Relaxed surfaces of Bi10Sb2Cu11S23 (Pm)

Miller indices refer to the conventional cell with roughly a = 6.2 Å, b = 11.7 Å, c = 14.4 Å, beta = 90.1°. A slab's termination, or an adsorbate's site, needn't be the most stable one. Unless it was free, the lattice is the bulk crystal's, which may come from another functional.

A (001) slab (10 Bi, 11 Cu, 23 S and 2 Sb atoms), relaxed in r2SCAN with the first 33 atoms held:
46
Lattice="6.184 0 0 0 11.6827 0 0 0 26.8218" pbc="T T F"
S 5.264 0 5.932
S 5.235 3.802 5.952
S 5.235 7.881 5.952
Cu 1.201 3.865 6.515
Cu 1.201 7.818 6.515
Cu 1.217 0 6.586
S 2.228 1.937 6.97
S 2.113 5.841 6.974
S 2.228 9.745 6.97
Sb 4.642 1.914 7.513
Sb 4.642 9.768 7.513
Bi 4.588 5.841 7.638
Bi 1.311 3.842 9.49
Bi 1.311 7.84 9.49
Bi 1.309 0 9.689
S 3.823 3.889 9.995
S 3.823 7.794 9.995
S 3.83 0 10.078
Cu 4.542 1.946 11.115
S 0.599 5.841 11.108
Cu 4.508 5.841 11.057
Cu 4.542 9.737 11.115
S 0.634 1.991 11.302
S 0.634 9.691 11.302
S 3.718 1.952 13.25
Cu 1.427 5.841 13.223
S 3.691 5.841 13.171
S 3.718 9.73 13.25
Cu 1.455 1.992 13.518
Cu 1.455 9.691 13.518
S 0.647 0 14.36
S 0.703 3.986 14.388
S 0.703 7.697 14.388
Bi 4.366 3.9 14.875
Bi 4.366 7.783 14.875
Bi 4.353 0 15.034
Bi 1.415 1.861 16.761
Bi 1.415 9.821 16.761
Bi 1.423 5.841 16.91
S 5.113 1.903 17.201
S 5.113 9.78 17.201
S 5.123 5.841 17.541
Cu 4.169 3.839 17.81
Cu 4.169 7.844 17.81
S 2.045 3.783 18.471
S 2.045 7.9 18.471

A (001) slab with H added as an adsorbate (10 Bi, 11 Cu, 1 H, 23 S and 2 Sb atoms), relaxed in r2SCAN with the first 33 atoms held:
47
Lattice="6.184 0 0 0 11.6827 0 0 0 26.8218" pbc="T T F"
S 5.264 0 5.932
S 5.235 3.802 5.952
S 5.235 7.881 5.952
Cu 1.201 3.865 6.515
Cu 1.201 7.818 6.515
Cu 1.217 0 6.586
S 2.228 1.937 6.97
S 2.113 5.841 6.974
S 2.228 9.745 6.97
Sb 4.642 1.914 7.513
Sb 4.642 9.768 7.513
Bi 4.588 5.841 7.638
Bi 1.311 3.842 9.49
Bi 1.311 7.84 9.49
Bi 1.309 0 9.689
S 3.823 3.889 9.995
S 3.823 7.794 9.995
S 3.83 0 10.078
Cu 4.542 1.946 11.115
S 0.599 5.841 11.108
Cu 4.508 5.841 11.057
Cu 4.542 9.737 11.115
S 0.634 1.991 11.302
S 0.634 9.691 11.302
S 3.718 1.952 13.25
Cu 1.427 5.841 13.223
S 3.691 5.841 13.171
S 3.718 9.73 13.25
Cu 1.455 1.992 13.518
Cu 1.455 9.691 13.518
S 0.647 0 14.36
S 0.703 3.986 14.388
S 0.703 7.697 14.388
Bi 4.365 3.907 14.872
Bi 4.365 7.776 14.872
Bi 4.349 0 15.024
Bi 1.384 1.934 16.731
Bi 1.384 9.749 16.731
Bi 1.432 5.841 16.944
S 5.092 1.895 17.232
S 5.092 9.788 17.232
H 1.587 0 17.579
S 5.124 5.841 17.556
Cu 4.172 3.841 17.838
Cu 4.172 7.841 17.838
S 2.052 3.797 18.517
S 2.052 7.886 18.517

A (001) slab with H added as an adsorbate (10 Bi, 11 Cu, 1 H, 23 S and 2 Sb atoms), relaxed in r2SCAN with the first 33 atoms held:
47
Lattice="6.184 0 0 0 11.6827 0 0 0 26.8218" pbc="T T F"
S 5.264 0 5.932
S 5.235 3.802 5.952
S 5.235 7.881 5.952
Cu 1.201 3.865 6.515
Cu 1.201 7.818 6.515
Cu 1.217 0 6.586
S 2.228 1.937 6.97
S 2.113 5.841 6.974
S 2.228 9.745 6.97
Sb 4.642 1.914 7.513
Sb 4.642 9.768 7.513
Bi 4.588 5.841 7.638
Bi 1.311 3.842 9.49
Bi 1.311 7.84 9.49
Bi 1.309 0 9.689
S 3.823 3.889 9.995
S 3.823 7.794 9.995
S 3.83 0 10.078
Cu 4.542 1.946 11.115
S 0.599 5.841 11.108
Cu 4.508 5.841 11.057
Cu 4.542 9.737 11.115
S 0.634 1.991 11.302
S 0.634 9.691 11.302
S 3.718 1.952 13.25
Cu 1.427 5.841 13.223
S 3.691 5.841 13.171
S 3.718 9.73 13.25
Cu 1.455 1.992 13.518
Cu 1.455 9.691 13.518
S 0.647 0 14.36
S 0.703 3.986 14.388
S 0.703 7.697 14.388
Bi 4.315 7.748 14.838
Bi 4.404 3.853 14.914
Bi 4.379 0.021 15.011
H 1.985 2.183 16.047
Bi 1.346 9.431 16.525
Bi 1.434 5.527 16.911
S 5.089 1.937 17.22
S 5.143 9.72 17.245
Bi 1.399 1.543 17.639
S 5.146 5.745 17.572
Cu 4.216 7.765 17.766
Cu 4.138 3.812 18.021
S 2.071 7.689 18.353
S 2.06 3.782 18.791

A (001) slab with H added as an adsorbate (10 Bi, 11 Cu, 1 H, 23 S and 2 Sb atoms), relaxed in r2SCAN with the first 33 atoms held:
47
Lattice="6.184 0 0 0 11.6827 0 0 0 26.8218" pbc="T T F"
S 5.264 0 5.932
S 5.235 3.802 5.952
S 5.235 7.881 5.952
Cu 1.201 3.865 6.515
Cu 1.201 7.818 6.515
Cu 1.217 0 6.586
S 2.228 1.937 6.97
S 2.113 5.841 6.974
S 2.228 9.745 6.97
Sb 4.642 1.914 7.513
Sb 4.642 9.768 7.513
Bi 4.588 5.841 7.638
Bi 1.311 3.842 9.49
Bi 1.311 7.84 9.49
Bi 1.309 0 9.689
S 3.823 3.889 9.995
S 3.823 7.794 9.995
S 3.83 0 10.078
Cu 4.542 1.946 11.115
S 0.599 5.841 11.108
Cu 4.508 5.841 11.057
Cu 4.542 9.737 11.115
S 0.634 1.991 11.302
S 0.634 9.691 11.302
S 3.718 1.952 13.25
Cu 1.427 5.841 13.223
S 3.691 5.841 13.171
S 3.718 9.73 13.25
Cu 1.455 1.992 13.518
Cu 1.455 9.691 13.518
S 0.647 0 14.36
S 0.703 3.986 14.388
S 0.703 7.697 14.388
Bi 4.395 3.914 14.857
Bi 4.383 7.783 14.889
Bi 4.282 11.671 15.034
Bi 1.324 1.272 16.732
Bi 1.501 5.918 16.817
Bi 1.461 9.764 16.786
S 5.122 9.733 17.164
S 5.078 1.721 17.298
S 5.272 5.828 17.63
Cu 4.428 3.781 17.754
Cu 4.235 7.786 17.847
S 2.29 3.897 18.511
S 2.124 7.855 18.539
H 2.382 4.704 19.588

A (001) slab with S added as an adsorbate (10 Bi, 11 Cu, 24 S and 2 Sb atoms), relaxed in r2SCAN with the first 33 atoms held:
47
Lattice="6.184 0 0 0 11.6827 0 0 0 26.8218" pbc="T T F"
S 5.264 0 5.932
S 5.235 3.802 5.952
S 5.235 7.881 5.952
Cu 1.201 3.865 6.515
Cu 1.201 7.818 6.515
Cu 1.217 0 6.586
S 2.228 1.937 6.97
S 2.113 5.841 6.974
S 2.228 9.745 6.97
Sb 4.642 1.914 7.513
Sb 4.642 9.768 7.513
Bi 4.588 5.841 7.638
Bi 1.311 3.842 9.49
Bi 1.311 7.84 9.49
Bi 1.309 0 9.689
S 3.823 3.889 9.995
S 3.823 7.794 9.995
S 3.83 0 10.078
Cu 4.542 1.946 11.115
S 0.599 5.841 11.108
Cu 4.508 5.841 11.057
Cu 4.542 9.737 11.115
S 0.634 1.991 11.302
S 0.634 9.691 11.302
S 3.718 1.952 13.25
Cu 1.427 5.841 13.223
S 3.691 5.841 13.171
S 3.718 9.73 13.25
Cu 1.455 1.992 13.518
Cu 1.455 9.691 13.518
S 0.647 0 14.36
S 0.703 3.986 14.388
S 0.703 7.697 14.388
Bi 4.389 3.888 14.896
Bi 4.39 7.795 14.897
Bi 4.379 0 15.072
Bi 1.436 1.894 17.011
Bi 1.405 5.844 17.002
Bi 1.44 9.793 17.012
S 5.034 1.976 17.16
S 5.037 9.709 17.158
S 5.073 5.844 17.557
Cu 4.099 3.867 17.931
Cu 4.099 7.821 17.932
S 1.735 0.003 18.696
S 2 3.877 18.665
S 2 7.81 18.665

A (001) slab (10 Bi, 11 Cu, 23 S and 2 Sb atoms), relaxed in HSE06+D4 with the first 33 atoms held:
46
Lattice="6.184 0 0 0 11.6827 0 0 0 26.8218" pbc="T T F"
S 5.264 0 5.932
S 5.235 3.802 5.952
S 5.235 7.881 5.952
Cu 1.201 3.865 6.515
Cu 1.201 7.818 6.515
Cu 1.217 0 6.586
S 2.228 1.937 6.97
S 2.113 5.841 6.974
S 2.228 9.745 6.97
Sb 4.642 1.914 7.513
Sb 4.642 9.768 7.513
Bi 4.588 5.841 7.638
Bi 1.311 3.842 9.49
Bi 1.311 7.84 9.49
Bi 1.309 0 9.689
S 3.823 3.889 9.995
S 3.823 7.794 9.995
S 3.83 0 10.078
Cu 4.542 1.946 11.115
S 0.599 5.841 11.108
Cu 4.508 5.841 11.057
Cu 4.542 9.737 11.115
S 0.634 1.991 11.302
S 0.634 9.691 11.302
S 3.718 1.952 13.25
Cu 1.427 5.841 13.223
S 3.691 5.841 13.171
S 3.718 9.73 13.25
Cu 1.455 1.992 13.518
Cu 1.455 9.691 13.518
S 0.647 0 14.36
S 0.703 3.986 14.388
S 0.703 7.697 14.388
Bi 4.373 3.903 14.82
Bi 4.373 7.78 14.82
Bi 4.368 0 14.983
Bi 1.447 1.932 16.634
Bi 1.447 9.751 16.634
Bi 1.48 5.841 16.757
S 5.179 1.914 17.087
S 5.179 9.769 17.087
S 5.186 5.841 17.315
Cu 4.226 3.849 17.773
Cu 4.226 7.833 17.773
S 2.046 3.817 18.344
S 2.046 7.866 18.344

A (001) slab with H added as an adsorbate (10 Bi, 11 Cu, 1 H, 23 S and 2 Sb atoms), relaxed in HSE06+D4 with the first 33 atoms held:
47
Lattice="6.184 0 0 0 11.6827 0 0 0 26.8218" pbc="T T F"
S 5.264 0 5.932
S 5.235 3.802 5.952
S 5.235 7.881 5.952
Cu 1.201 3.865 6.515
Cu 1.201 7.818 6.515
Cu 1.217 0 6.586
S 2.228 1.937 6.97
S 2.113 5.841 6.974
S 2.228 9.745 6.97
Sb 4.642 1.914 7.513
Sb 4.642 9.768 7.513
Bi 4.588 5.841 7.638
Bi 1.311 3.842 9.49
Bi 1.311 7.84 9.49
Bi 1.309 0 9.689
S 3.823 3.889 9.995
S 3.823 7.794 9.995
S 3.83 0 10.078
Cu 4.542 1.946 11.115
S 0.599 5.841 11.108
Cu 4.508 5.841 11.057
Cu 4.542 9.737 11.115
S 0.634 1.991 11.302
S 0.634 9.691 11.302
S 3.718 1.952 13.25
Cu 1.427 5.841 13.223
S 3.691 5.841 13.171
S 3.718 9.73 13.25
Cu 1.455 1.992 13.518
Cu 1.455 9.691 13.518
S 0.647 0 14.36
S 0.703 3.986 14.388
S 0.703 7.697 14.388
Bi 4.379 3.906 14.824
Bi 4.379 7.776 14.824
Bi 4.362 0 14.971
Bi 1.388 1.929 16.647
Bi 1.388 9.754 16.647
Bi 1.452 5.841 16.803
S 5.12 1.893 17.126
S 5.12 9.79 17.126
S 5.152 5.841 17.336
H 1.595 0 17.524
Cu 4.191 3.851 17.796
Cu 4.191 7.832 17.796
S 2.021 3.805 18.387
S 2.021 7.877 18.387

A (001) slab with H added as an adsorbate (10 Bi, 11 Cu, 1 H, 23 S and 2 Sb atoms), relaxed in HSE06+D4 with the first 33 atoms held:
47
Lattice="6.184 0 0 0 11.6827 0 0 0 26.8218" pbc="T T F"
S 5.264 0 5.932
S 5.235 3.802 5.952
S 5.235 7.881 5.952
Cu 1.201 3.865 6.515
Cu 1.201 7.818 6.515
Cu 1.217 0 6.586
S 2.228 1.937 6.97
S 2.113 5.841 6.974
S 2.228 9.745 6.97
Sb 4.642 1.914 7.513
Sb 4.642 9.768 7.513
Bi 4.588 5.841 7.638
Bi 1.311 3.842 9.49
Bi 1.311 7.84 9.49
Bi 1.309 0 9.689
S 3.823 3.889 9.995
S 3.823 7.794 9.995
S 3.83 0 10.078
Cu 4.542 1.946 11.115
S 0.599 5.841 11.108
Cu 4.508 5.841 11.057
Cu 4.542 9.737 11.115
S 0.634 1.991 11.302
S 0.634 9.691 11.302
S 3.718 1.952 13.25
Cu 1.427 5.841 13.223
S 3.691 5.841 13.171
S 3.718 9.73 13.25
Cu 1.455 1.992 13.518
Cu 1.455 9.691 13.518
S 0.647 0 14.36
S 0.703 3.986 14.388
S 0.703 7.697 14.388
Bi 4.324 7.75 14.784
Bi 4.419 3.857 14.861
Bi 4.389 0.027 14.964
H 2.04 2.221 15.84
Bi 1.337 9.385 16.485
Bi 1.443 5.529 16.767
S 5.151 1.947 17.064
S 5.158 9.737 17.166
Bi 1.442 1.533 17.397
S 5.165 5.758 17.357
Cu 4.221 7.775 17.742
Cu 4.168 3.815 17.921
S 2.039 7.658 18.27
S 2.028 3.752 18.592

A (001) slab with S added as an adsorbate (10 Bi, 11 Cu, 24 S and 2 Sb atoms), relaxed in HSE06+D4 with the first 33 atoms held:
47
Lattice="6.184 0 0 0 11.6827 0 0 0 26.8218" pbc="T T F"
S 5.264 0 5.932
S 5.235 3.802 5.952
S 5.235 7.881 5.952
Cu 1.201 3.865 6.515
Cu 1.201 7.818 6.515
Cu 1.217 0 6.586
S 2.228 1.937 6.97
S 2.113 5.841 6.974
S 2.228 9.745 6.97
Sb 4.642 1.914 7.513
Sb 4.642 9.768 7.513
Bi 4.588 5.841 7.638
Bi 1.311 3.842 9.49
Bi 1.311 7.84 9.49
Bi 1.309 0 9.689
S 3.823 3.889 9.995
S 3.823 7.794 9.995
S 3.83 0 10.078
Cu 4.542 1.946 11.115
S 0.599 5.841 11.108
Cu 4.508 5.841 11.057
Cu 4.542 9.737 11.115
S 0.634 1.991 11.302
S 0.634 9.691 11.302
S 3.718 1.952 13.25
Cu 1.427 5.841 13.223
S 3.691 5.841 13.171
S 3.718 9.73 13.25
Cu 1.455 1.992 13.518
Cu 1.455 9.691 13.518
S 0.647 0 14.36
S 0.703 3.986 14.388
S 0.703 7.697 14.388
Bi 4.409 3.884 14.847
Bi 4.409 7.799 14.848
Bi 4.4 0 15.045
Bi 1.426 5.842 16.839
Bi 1.464 1.904 16.854
Bi 1.464 9.779 16.854
S 5.085 1.966 17.041
S 5.086 9.719 17.041
S 5.098 5.842 17.329
Cu 4.13 3.859 17.855
Cu 4.131 7.826 17.855
S 1.803 0 18.499
S 1.982 3.881 18.499
S 1.983 7.803 18.499
